Relaxed point defects in Sr4Zr3O10 (Pbca)

Each is one defect in a periodic cell, named by the atoms that it adds and removes. Nearby atoms may have rearranged, and its site needn't be the most stable one. Unless it was free, the lattice is the bulk crystal's, which may come from another functional.

Zr in place of one Sr atom (O160Sr63Zr49, charge +2), loosely relaxed in r2SCAN:
272
Lattice="0 11.663 0 -11.6325 5.8315 0 0 0 29.1296" pbc="T T T"
Zr 0 5.827 0.016
Zr -2.901 8.743 0.005
Zr -8.724 8.754 0.012
Zr -5.801 11.668 0.002
Zr -8.726 14.572 0.008
O -1.239 1.688 0.278
O -7.487 4.587 0.267
O -1.674 4.597 0.265
O -7.055 7.513 0.273
O -1.229 7.505 0.276
O -7.475 10.425 0.271
O -1.655 10.421 0.258
O -7.068 13.323 0.289
O -3.309 2.83 2.011
Sr -5.835 3.073 2.048
O -11.236 5.747 2.023
O -5.411 5.72 2.024
Sr -8.705 5.995 2.05
O -3.302 8.643 2.036
O -9.132 8.658 2.032
O -11.223 11.552 2.03
O -5.393 11.562 2.033
Sr -2.867 11.835 2.043
O -9.146 14.468 2.033
Sr -0.03 3.072 2.059
Sr -2.889 5.985 2.054
Sr -5.83 8.909 2.05
Sr -0.032 8.923 2.054
Sr -8.691 11.819 2.059
O -1.255 1.659 3.803
O -7.476 4.573 3.801
O -1.653 4.573 3.806
O -7.067 7.489 3.8
O -1.246 7.491 3.808
O -7.467 10.404 3.806
O -1.655 10.406 3.805
O -7.068 13.32 3.801
Zr -2.918 2.909 4.114
Zr -5.813 5.821 4.12
Zr -8.727 8.739 4.13
Zr -2.911 8.737 4.127
Zr -11.625 11.654 4.131
Zr -5.804 11.653 4.124
Zr -8.731 14.568 4.123
Zr -11.626 17.488 4.122
O -4.581 4.153 4.346
O -4.145 12.904 4.347
O -9.962 7.072 4.352
O -4.149 7.069 4.352
O -10.389 9.988 4.365
O -4.574 9.984 4.362
O -9.963 12.9 4.363
O -10.394 15.819 4.351
Sr -0.061 2.755 6.003
Sr -8.672 5.667 6.004
Sr -2.861 5.665 6.005
Sr -5.861 8.578 6.006
Sr -0.051 8.585 6.003
Sr -8.665 11.501 6.006
Sr -2.857 11.503 6.003
Sr -5.867 14.417 6.004
O -2.561 3.029 6.156
O -6.172 5.935 6.159
O -0.364 5.938 6.164
O -8.357 8.856 6.163
O -2.549 8.857 6.165
O -6.167 11.779 6.162
O -0.357 11.778 6.161
O -8.369 14.691 6.161
O -5.468 3.037 8.393
O -9.079 5.95 8.394
O -3.272 5.945 8.393
O -11.273 8.861 8.39
O -5.457 8.863 8.394
O -9.083 11.776 8.391
O -3.267 11.782 8.394
O -11.277 14.698 8.39
Sr -2.973 2.756 8.562
Sr -5.767 5.673 8.568
Sr -8.776 8.586 8.565
Sr -2.962 8.583 8.567
Sr -11.578 11.508 8.565
Sr -5.761 11.505 8.567
Sr -8.779 14.419 8.567
Sr -11.577 17.338 8.564
O -1.243 1.251 10.194
O -7.486 4.168 10.201
O -1.666 4.165 10.183
O -7.06 7.084 10.204
O -1.245 7.082 10.196
O -7.48 9.997 10.196
O -1.667 10.001 10.195
O -7.064 12.914 10.191
Zr -0.01 2.915 10.431
Zr -8.719 5.832 10.446
Zr -2.902 5.827 10.442
Zr -5.819 8.744 10.442
Zr -0.009 8.746 10.438
Zr -8.718 11.66 10.441
Zr -2.901 11.663 10.442
Zr -5.831 14.575 10.443
O -4.569 4.583 10.75
O -10.387 10.415 10.745
O -9.976 13.333 10.746
O -4.163 13.332 10.745
O -10.385 16.249 10.744
O -9.978 7.503 10.75
O -4.153 7.501 10.751
O -4.565 10.418 10.751
O -0.428 2.824 12.526
Sr -2.959 3.085 12.512
O -8.33 5.744 12.532
O -2.494 5.718 12.524
Sr -11.605 5.996 12.513
Sr -5.801 6 12.523
O -6.21 8.653 12.525
O -0.409 8.666 12.52
Sr -8.733 8.916 12.515
Sr -2.935 8.925 12.527
O -8.322 11.571 12.521
O -2.5 11.583 12.53
Sr -11.604 11.847 12.513
Sr -5.793 11.83 12.53
O -6.231 14.483 12.526
Sr -8.757 14.752 12.523
O -4.576 4.592 14.271
O -9.965 7.531 14.266
O -4.145 7.509 14.286
O -10.404 10.432 14.278
O -4.566 10.435 14.299
O -9.974 13.341 14.277
O -4.153 13.35 14.288
O -10.401 16.269 14.286
Zr -0.007 2.927 14.53
Zr -5.829 2.928 14.572
Zr -8.739 5.847 14.58
Zr -2.91 5.832 14.564
Zr -5.806 8.756 14.569
Zr -0.005 8.762 14.564
Zr -8.727 11.67 14.565
Zr -2.901 11.686 14.576
O -1.236 1.271 14.906
O -7.484 4.189 14.901
O -1.645 4.18 14.919
O -7.073 7.101 14.893
O -1.259 7.099 14.87
O -7.471 10.011 14.859
O -1.661 10.016 14.895
O -7.075 12.926 14.891
Sr -2.914 2.787 16.618
O -5.414 3.018 16.631
Sr -5.849 5.675 16.611
Sr -0.033 5.735 16.573
O -3.31 5.896 16.633
O -9.187 5.988 16.643
Sr -8.634 8.597 16.571
Sr -2.892 8.586 16.604
O -5.427 8.856 16.635
Sr -5.825 11.512 16.603
Sr -0.063 11.468 16.619
O -9.152 11.729 16.627
O -3.282 11.81 16.649
Sr -8.699 14.402 16.607
O -11.224 14.659 16.623
O -11.191 8.848 16.658
O -7.488 4.187 18.395
O -7.107 7.103 18.389
O -1.281 7.101 18.389
O -7.483 10 18.403
O -1.654 10.011 18.38
O -7.082 12.915 18.382
O -1.608 4.18 18.505
O -1.253 1.318 18.556
Zr -11.579 8.769 18.588
Zr -5.821 2.924 18.702
Zr -8.752 5.845 18.701
Zr -2.933 5.846 18.702
Zr -5.829 8.76 18.711
Zr -8.73 11.669 18.691
Zr -2.921 11.672 18.723
Zr -11.63 14.583 18.695
O -9.986 13.309 18.93
O -4.562 4.563 18.959
O -4.189 7.48 18.96
O -4.564 10.405 18.973
O -4.176 13.317 18.998
O -10.404 16.246 18.965
O -10.044 7.487 19.115
O -10.364 10.364 19.055
Sr -2.825 8.886 20.547
Sr -0.023 0.192 20.622
Sr -2.83 3.076 20.592
Sr -5.897 5.987 20.554
Sr -0.086 5.955 20.561
Sr -8.715 8.944 20.615
Sr -5.88 11.84 20.564
Sr -8.7 14.74 20.558
O -0.34 8.577 20.75
O -8.355 11.561 20.747
O -6.228 14.47 20.737
O -8.374 5.707 20.751
O -2.569 5.752 20.757
O -6.229 8.629 20.762
O -2.51 11.511 20.753
O -0.352 2.952 21.28
O -3.376 2.718 22.934
O -5.469 5.699 22.938
O -3.227 8.689 22.949
O -11.178 11.218 22.921
O -9.534 8.623 22.991
O -5.453 11.528 22.951
O -9.088 14.456 22.967
O -11.215 17.237 22.97
Sr -5.8 3.079 23.102
Sr -8.769 5.925 23.13
Sr -3.005 6.015 23.112
Sr -5.694 8.913 23.117
Sr -2.973 11.789 23.085
Sr -8.73 11.855 23.117
Sr -11.582 14.791 23.113
Zr -11.505 9.164 23.187
O -0.974 1.868 24.425
O -1.53 4.478 24.447
O -7.135 7.465 24.571
O -1.258 7.43 24.651
O -7.476 10.352 24.665
O -7.441 4.531 24.768
O -1.664 10.464 24.788
O -7.06 13.299 24.75
Zr -2.878 2.913 24.922
Zr -11.595 5.861 24.98
Zr -5.829 5.853 24.976
Zr -8.726 8.719 25.049
Zr -2.884 8.774 25
Zr -5.809 11.655 24.989
Zr -8.717 14.576 25.013
Zr -0.016 5.838 25.053
O -10.479 9.889 25.239
O -9.98 12.855 25.248
O -4.457 4.223 25.253
O -4.195 7.131 25.266
O -4.55 9.995 25.311
O -4.088 12.886 25.278
O -10.378 15.818 25.338
O -9.895 7.004 25.356
O -2.453 3.011 26.996
O -0.454 5.868 27.029
O -6.219 5.966 27.042
O -8.319 8.876 27.04
O -0.447 11.843 27.035
Sr -8.738 5.625 27.121
Sr -2.999 5.68 27.111
Sr -11.592 8.584 27.122
Sr -5.77 8.601 27.116
O -2.482 8.794 27.06
Sr -8.699 11.54 27.128
Sr -2.944 11.467 27.105
O -6.207 11.743 27.057
Sr -11.607 14.431 27.13
Sr -5.775 14.405 27.056
O -8.313 14.608 27.07
O -4.554 4.189 28.746
O -9.969 7.099 28.799
O -4.164 7.094 28.815
O -10.366 10.022 28.795
O -4.548 10.007 28.806
O -10.004 12.932 28.772
O -4.164 12.938 28.781
O -10.372 15.854 28.784
Zr 0.001 0.016 29.111
Zr -2.903 2.921 29.096
Zr -5.823 5.833 29.125
